Relaxed surfaces of GdNi5 (P6/mmm)

Miller indices refer to the conventional cell with roughly a = 4.9 Å, c = 4.0 Å. A slab's termination, or an adsorbate's site, needn't be the most stable one. Unless it was free, the lattice is the bulk crystal's, which may come from another functional.

A (10-10) slab (3 Gd and 15 Ni atoms, net moment 15.1 μB), relaxed in r2SCAN with the first 6 atoms held:
18
Lattice="3.9168 0 0 0 4.8591 0 0 0 26.6017" pbc="T T F"
Ni 1.958 0 11.898
Gd 0 2.43 11.898
Ni 0 0 13.301
Ni 1.958 1.215 14.002
Ni 1.958 3.644 14.002
Ni 0 2.43 14.704
Ni 1.958 2.43 7.745
Gd 0 0 7.76
Ni 0 2.43 9.068
Ni 1.958 1.206 9.777
Ni 1.958 3.653 9.777
Ni 0 0 10.483
Gd 0 0 16.086
Ni 1.958 2.43 16.137
Ni 0 2.43 17.77
Ni 1.958 1.183 18.157
Ni 1.958 3.676 18.157
Ni 0 0 18.731

A (11-21) slab (10 Gd and 50 Ni atoms, net moment 49.1 μB), relaxed in r2SCAN:
60
Lattice="6.2412 0 0 -1.1329 12.4308 0 0 0 25.7031" pbc="T T F"
Ni -0.908 12.216 7.935
Gd 4.391 1.672 8.731
Ni -0.52 10.039 8.731
Ni 1.277 12.029 8.732
Ni 1.168 1.717 8.778
Ni 0.039 3.917 8.757
Ni 4.105 4.88 8.806
Ni 1.816 5.829 8.759
Ni 0.642 7.885 8.814
Gd 3.842 7.908 8.777
Ni 3.517 11.09 8.788
Ni 2.223 3.689 9.685
Ni 1.646 9.87 9.698
Ni 2.498 1.554 10.756
Ni 0.296 2.622 10.764
Ni 4.355 3.59 10.774
Ni 3.118 5.694 10.775
Ni 1.932 7.762 10.786
Ni -0.281 8.792 10.781
Ni 3.791 9.796 10.77
Gd -0.564 11.909 10.803
Ni 2.542 11.897 10.774
Gd 0.013 5.687 10.855
Ni 4.652 1.453 11.795
Ni 4.083 7.664 11.823
Ni 2.739 0.352 12.841
Ni 0.586 1.405 12.838
Ni 3.764 11.721 12.84
Gd 2.458 3.454 12.852
Ni 5.579 3.454 12.852
Ni 4.33 5.503 12.865
Ni 2.177 6.556 12.862
Ni 0.02 7.618 12.863
Gd 1.892 9.669 12.852
Ni 5.012 9.669 12.852
Ni 0.264 5.455 13.908
Ni -0.3 11.675 13.88
Gd 4.903 1.221 14.848
Ni 1.798 1.214 14.928
Ni 0.561 3.318 14.929
Ni 4.62 4.286 14.939
Ni 2.418 5.354 14.947
Ni 1.241 7.442 14.929
Gd 4.347 7.43 14.9
Ni -0.008 9.543 14.934
Ni 4.064 10.547 14.922
Ni 1.851 11.577 14.917
Ni 2.694 3.219 16.018
Ni 2.137 9.469 16.005
Ni 3.1 1.079 16.944
Ni 0.811 2.028 16.897
Ni 4.877 2.991 16.946
Ni 3.748 5.191 16.925
Ni 0.266 8.249 16.915
Gd -0.059 11.431 16.926
Ni 3.141 11.454 16.889
Gd 0.525 5.236 16.972
Ni 2.506 7.31 16.971
Ni 4.303 9.3 16.972
Ni 4.691 7.123 17.768

A (11-20) slab (10 Gd and 50 Ni atoms, net moment 50.1 μB), relaxed in r2SCAN:
60
Lattice="7.8335 0 0 0 8.4163 0 0 0 27.5279" pbc="T T F"
Ni 1.958 2.142 7.861
Ni 1.958 6.274 7.861
Ni 1.958 0 8.918
Ni 3.932 1.315 8.91
Ni 7.818 1.315 8.91
Gd 0.08 4.208 8.944
Gd 3.837 4.208 8.944
Ni 3.932 7.101 8.91
Ni 7.818 7.101 8.91
Ni 5.875 0 9.073
Ni 1.958 2.104 10.131
Ni 5.875 2.12 10.068
Ni 1.958 6.312 10.131
Ni 5.875 6.296 10.068
Ni 3.919 2.819 11.309
Ni 7.831 2.819 11.309
Ni 1.958 4.208 11.338
Ni 5.875 4.208 11.257
Ni 3.919 5.597 11.309
Ni 7.831 5.597 11.309
Gd 0.006 0 11.366
Gd 3.911 0 11.366
Ni 5.875 2.116 12.526
Ni 5.875 6.3 12.526
Ni 1.958 2.112 12.563
Ni 1.958 6.304 12.563
Ni 5.875 0 13.747
Ni 1.958 0 13.781
Ni 0 1.418 13.764
Ni 3.917 1.418 13.764
Gd 0 4.208 13.764
Gd 3.917 4.208 13.764
Ni 0 6.998 13.764
Ni 3.917 6.998 13.764
Ni 1.958 2.116 15.001
Ni 5.875 2.112 14.964
Ni 1.958 6.3 15.001
Ni 5.875 6.304 14.964
Gd 3.922 0 16.162
Gd 7.828 0 16.162
Ni 0.003 2.819 16.219
Ni 3.914 2.819 16.219
Ni 5.875 4.208 16.19
Ni 0.003 5.597 16.219
Ni 3.914 5.597 16.219
Ni 1.958 4.208 16.271
Ni 5.875 2.104 17.397
Ni 5.875 6.312 17.397
Ni 1.958 2.12 17.459
Ni 1.958 6.296 17.459
Ni 1.958 0 18.455
Ni 5.875 0 18.61
Ni 0.015 1.315 18.618
Ni 3.901 1.315 18.618
Gd 3.996 4.208 18.584
Gd 7.754 4.208 18.584
Ni 0.015 7.101 18.618
Ni 3.901 7.101 18.618
Ni 5.875 2.142 19.666
Ni 5.875 6.274 19.666

A (0001) slab (3 Gd and 15 Ni atoms, net moment 15.2 μB), relaxed in r2SCAN with the first 6 atoms held:
18
Lattice="4.8591 0 0 -2.4296 4.2081 0 0 0 25.1719" pbc="T T F"
Gd 0 0 11.607
Ni 2.43 1.403 11.607
Ni 0 2.805 11.607
Ni 2.43 0 13.565
Ni -1.215 2.104 13.565
Ni 1.215 2.104 13.565
Gd 0 0 7.732
Ni 2.43 1.403 7.726
Ni 0 2.805 7.726
Ni 2.43 0 9.643
Ni -1.215 2.104 9.643
Ni 1.215 2.104 9.643
Ni 2.43 1.403 15.507
Ni 0 2.805 15.507
Gd 0 0 15.606
Ni 2.43 0 17.424
Ni -1.215 2.104 17.424
Ni 1.215 2.104 17.424

A (20-21) slab (12 Gd and 60 Ni atoms, net moment 59.5 μB), relaxed in r2SCAN:
72
Lattice="9.2182 0 0 -2.5614 9.3747 0 0 0 26.5013" pbc="T T F"
Gd -2.56 9.37 7.932
Ni 3.277 3.405 8.425
Ni 2.037 8.121 8.394
Ni 6.284 0.464 8.693
Ni 1.044 2.701 8.675
Ni 5.573 2.746 8.675
Ni 4.903 5.163 8.682
Ni 4.365 7.478 8.698
Ni -0.255 7.584 8.681
Ni 6.666 6.761 8.931
Ni 7.886 2.245 8.953
Gd 3.409 0.915 9.557
Gd 2.077 5.62 9.556
Ni 6.79 4.369 9.898
Ni 5.365 9.031 10.212
Ni 0.372 1.363 10.474
Ni -0.211 3.723 10.465
Ni 4.409 3.73 10.484
Ni -0.859 6.056 10.458
Ni -1.56 8.383 10.466
Ni 3.064 8.386 10.485
Ni 2.089 3.076 10.743
Ni 0.766 7.778 10.793
Gd 6.664 1.865 11.403
Gd 5.407 6.473 11.38
Ni 2.063 0.551 11.977
Ni 0.766 5.258 12.051
Ni 3.718 2.273 12.319
Ni 3.06 4.616 12.319
Ni 7.655 4.61 12.267
Ni 2.425 6.958 12.332
Ni 1.801 9.308 12.332
Ni 6.414 9.309 12.345
Ni 4.106 8.671 12.629
Ni 5.35 3.989 12.686
Gd 0.782 2.721 13.238
Gd -0.529 7.423 13.264
Ni 4.122 6.155 13.815
Ni 5.366 1.473 13.872
Ni 3.058 0.834 14.156
Ni 7.67 0.835 14.169
Ni 7.046 3.186 14.17
Ni 1.816 5.533 14.234
Ni 6.412 5.528 14.183
Ni 5.754 7.871 14.182
Ni 0.751 0.218 14.525
Ni -0.513 4.886 14.45
Gd 4.065 3.67 15.121
Gd 2.808 8.279 15.098
Ni -0.512 2.366 15.709
Ni -1.836 7.068 15.758
Ni 1.814 1.761 16.035
Ni 6.407 1.757 16.016
Ni 1.113 4.088 16.044
Ni 0.464 6.421 16.037
Ni 5.063 6.414 16.018
Ni -0.118 8.781 16.027
Ni 4.107 1.112 16.29
Ni 2.682 5.775 16.603
Gd 7.395 4.524 16.945
Gd 6.062 9.229 16.944
Ni 1.585 7.899 17.548
Ni 2.805 3.383 17.57
Ni 5.749 0.305 17.809
Ni 0.509 2.56 17.82
Ni 5.107 2.666 17.803
Ni 4.568 4.98 17.819
Ni -0.791 7.442 17.826
Ni 3.899 7.398 17.826
Ni 7.434 2.023 18.107
Ni 6.195 6.738 18.077
Gd 2.814 0.773 18.57

A (10-11) slab (4 Gd and 20 Ni atoms, net moment 19.8 μB), relaxed in r2SCAN with the first 8 atoms held:
24
Lattice="4.8591 0 0 2.4296 5.7489 0 0 0 25.8925" pbc="T T F"
Ni 2.43 4.003 11.035
Ni 4.859 0.615 11.513
Ni 1.215 2.463 12.468
Ni 3.644 2.463 12.468
Gd 4.859 5.337 12.468
Ni 2.43 4.31 13.424
Ni 4.859 0.922 13.902
Ni 4.859 3.284 14.38
Ni 4.859 4.754 7.815
Ni 2.43 1.386 8.292
Ni 2.43 3.777 8.529
Gd 4.859 2.67 9.625
Ni 3.638 5.543 9.606
Ni 6.081 5.543 9.606
Ni 2.43 1.641 10.599
Gd 2.43 2.241 15.301
Ni 3.64 5.113 15.346
Ni 6.079 5.113 15.346
Ni 4.859 1.204 16.304
Ni 4.859 3.615 16.809
Ni 2.43 0.262 17.234
Ni 1.233 2.079 18.102
Ni 3.626 2.079 18.102
Gd 2.43 4.789 18.053

A (30-31) slab (16 Gd and 80 Ni atoms, net moment 79 μB), relaxed in r2SCAN:
96
Lattice="9.7183 0 0 2.4296 12.4811 0 0 0 25.9446" pbc="T T F"
Ni 2.428 1.8 7.807
Ni 8.526 9.838 8.421
Ni 10.909 9.841 8.426
Ni 3.673 9.876 8.43
Ni 6.046 9.873 8.426
Ni 4.86 11.99 8.419
Gd 4.86 3.735 8.515
Gd 9.716 3.73 8.515
Ni 2.438 7.807 8.459
Ni 7.281 7.795 8.456
Ni 9.717 11.922 8.522
Ni 7.289 5.548 9.061
Ni 2.428 5.557 9.052
Ni 2.402 11.622 9.379
Ni 7.316 11.619 9.38
Ni 1.192 1.154 9.657
Ni 3.667 1.154 9.656
Ni 6.11 1.164 9.679
Ni 8.468 1.164 9.68
Ni 2.431 3.239 9.662
Ni 7.288 3.224 9.703
Gd 4.859 7.476 9.718
Gd 9.718 7.46 9.714
Ni 2.428 9.272 10.347
Ni 7.29 9.269 10.338
Ni 4.858 2.755 10.987
Ni 9.719 2.751 10.991
Ni 1.208 4.843 10.987
Ni 3.651 4.846 10.987
Ni 6.064 4.853 10.988
Ni 8.513 4.85 10.989
Ni 2.429 6.926 10.97
Ni 7.289 6.931 10.973
Gd 4.856 11.089 10.964
Gd 9.721 11.063 11.001
Ni 4.864 0.393 11.59
Ni 9.714 0.388 11.593
Gd 2.43 2.25 12.316
Gd 7.288 2.248 12.317
Ni 4.859 6.439 12.346
Ni 9.719 6.44 12.345
Ni 3.646 8.507 12.325
Ni 6.071 8.513 12.319
Ni 8.505 8.514 12.324
Ni 10.934 8.507 12.331
Ni 7.279 10.584 12.336
Ni 2.439 10.575 12.361
Ni 4.857 4.112 12.972
Ni 9.721 4.113 12.973
Ni 4.859 1.784 13.599
Ni 9.719 1.786 13.598
Gd 2.429 5.975 13.628
Gd 7.289 5.977 13.627
Ni 4.85 10.131 13.583
Ni 9.728 10.122 13.609
Ni 3.642 12.198 13.619
Ni 6.073 12.198 13.614
Ni 8.502 12.192 13.62
Ni 10.936 12.192 13.626
Ni 4.863 7.837 14.352
Ni 9.713 7.831 14.354
Gd 7.286 9.643 14.943
Ni 2.43 1.299 14.974
Ni 7.288 1.294 14.972
Ni 1.208 3.379 14.957
Ni 3.652 3.381 14.957
Ni 6.064 3.375 14.956
Ni 8.514 3.372 14.957
Ni 4.858 5.473 14.954
Ni 9.719 5.47 14.957
Gd 2.433 9.617 14.981
Ni 4.86 11.434 15.598
Ni 9.717 11.436 15.607
Gd 9.718 0.748 16.227
Gd 4.859 0.765 16.23
Ni 7.29 5.001 16.242
Ni 2.429 4.985 16.283
Ni 3.667 7.07 16.288
Ni 6.11 7.061 16.264
Ni 8.468 7.06 16.266
Ni 10.911 7.07 16.289
Ni 4.887 9.084 16.566
Ni 9.691 9.086 16.565
Ni 2.431 2.667 16.893
Ni 7.288 2.677 16.883
Gd 4.861 4.495 17.429
Gd 9.717 4.489 17.43
Ni 7.29 8.784 17.423
Ni 2.421 0.417 17.486
Ni 7.296 0.43 17.489
Ni 2.428 8.716 17.525
Ni 3.615 10.829 17.515
Ni 10.961 10.832 17.519
Ni 6.098 10.864 17.519
Ni 8.481 10.867 17.524
Ni 2.432 6.425 18.138

A (21-31) slab (14 Gd and 70 Ni atoms, net moment 68.7 μB), relaxed in r2SCAN:
84
Lattice="9.2182 0 0 -4.0955 11.7914 0 0 0 25.6956" pbc="T T F"
Ni 5.455 9.684 7.81
Ni 5.822 5.444 8.128
Ni 3.753 11.272 8.092
Ni 0.945 0.09 8.535
Ni 5.645 0.092 8.506
Gd 4.584 2.921 8.522
Ni 3.601 6.004 8.501
Gd 2.576 8.793 8.503
Ni -1.108 5.997 8.563
Ni 3.268 0.467 8.929
Ni 1.227 6.345 8.92
Ni 1.642 2.231 9.226
Ni -0.394 8.117 9.234
Ni -1.936 9.971 9.291
Ni 0.088 4.108 9.356
Gd 8.007 1.604 9.889
Ni 2.357 4.473 9.861
Ni 6.963 4.47 9.895
Gd 5.95 7.508 9.893
Ni 0.299 10.373 9.873
Ni 4.911 10.371 9.934
Ni 4.643 5.006 10.349
Ni 2.593 10.903 10.361
Ni 4.987 0.828 10.635
Ni 2.937 6.726 10.636
Ni 3.335 2.546 10.88
Ni 1.292 8.456 10.884
Ni 5.639 3.048 11.341
Gd 2.055 0.101 11.383
Ni 1.019 3.076 11.358
Gd 0.013 6 11.383
Ni 3.589 8.947 11.369
Ni -1.033 8.98 11.367
Ni 7.934 3.54 11.876
Ni 5.885 9.449 11.904
Ni 6.275 5.275 12.095
Ni 4.225 11.181 12.113
Ni 6.668 1.108 12.336
Ni 4.617 6.994 12.341
Ni -0.257 1.613 12.848
Ni 4.352 1.613 12.848
Gd 3.329 4.556 12.841
Ni -2.305 7.509 12.848
Ni 2.305 7.509 12.848
Gd 1.28 10.462 12.855
Ni 2.036 2.119 13.36
Ni -0.008 8.024 13.354
Ni 0.384 3.838 13.582
Ni -1.665 9.743 13.601
Ni -1.276 5.57 13.791
Ni -3.325 11.479 13.82
Ni 7.686 0.151 14.338
Gd 6.649 3.126 14.312
Ni 5.642 6.039 14.328
Ni 1.02 6.071 14.327
Gd 4.596 9.018 14.312
Ni 3.065 0.179 14.354
Ni 5.369 0.681 14.816
Ni 3.317 6.562 14.812
Ni 3.717 2.399 15.061
Ni 1.672 8.292 15.059
Ni 2.016 4.116 15.334
Ni -0.034 10.012 15.346
Gd 0.697 1.623 15.806
Ni -0.302 4.647 15.762
Ni 4.31 4.645 15.822
Gd -1.341 7.51 15.803
Ni -2.354 10.548 15.801
Ni 2.252 10.545 15.834
Ni 4.521 10.911 16.34
Ni 6.545 5.047 16.405
Ni 7.062 0.996 16.469
Ni 5.003 6.901 16.462
Ni 5.437 2.76 16.767
Ni 3.382 8.673 16.775
Ni 5.718 9.021 17.132
Gd 4.121 0.306 17.174
Ni 3.059 3.135 17.19
Ni 7.76 3.137 17.161
Gd 2.033 6.225 17.193
Ni 1.008 9.014 17.194
Ni 0.856 3.746 17.604
Ni -1.213 9.574 17.568
Ni -0.846 5.335 17.886

A (21-30) slab (7 Gd and 35 Ni atoms, net moment 35 μB), relaxed in r2SCAN with the first 15 atoms held:
42
Lattice="3.9168 0 0 0 12.8561 0 0 0 26.7788" pbc="T T F"
Ni 1.958 2.755 11.666
Gd 0 9.183 11.666
Ni 0 6.428 12.196
Ni 1.958 5.051 12.462
Ni 1.958 11.479 12.462
Ni 0 3.673 12.727
Gd 0 0.918 13.257
Ni 1.958 7.346 13.257
Ni 0 11.02 13.787
Ni 1.958 3.214 14.052
Ni 1.958 9.642 14.052
Ni 0 8.265 14.317
Gd 0 5.51 14.847
Ni 1.958 11.938 14.847
Ni 0 2.755 15.378
Ni 1.958 10.639 7.811
Ni 1.958 6.428 8.595
Gd 0 12.811 8.587
Ni 0 10.03 8.966
Ni 1.958 2.286 9.333
Ni 1.958 8.719 9.301
Ni 0 7.391 9.488
Gd 0 4.599 10.054
Ni 1.958 11.015 10.078
Ni 0 1.855 10.583
Ni 1.958 0.463 10.845
Ni 1.958 6.883 10.881
Ni 0 11.942 11.137
Ni 1.958 1.381 15.671
Ni 1.958 7.753 15.675
Ni 0 12.855 15.917
Gd 0 10.049 16.375
Ni 1.958 3.647 16.489
Ni 1.958 5.923 17.189
Ni 0 7.242 17.239
Ni 1.958 12.438 17.263
Ni 0 4.655 17.392
Gd 0 1.784 17.892
Ni 1.958 8.301 17.988
Ni 0 11.779 18.445
Ni 1.958 10.533 18.628
Ni 0 9.242 18.925
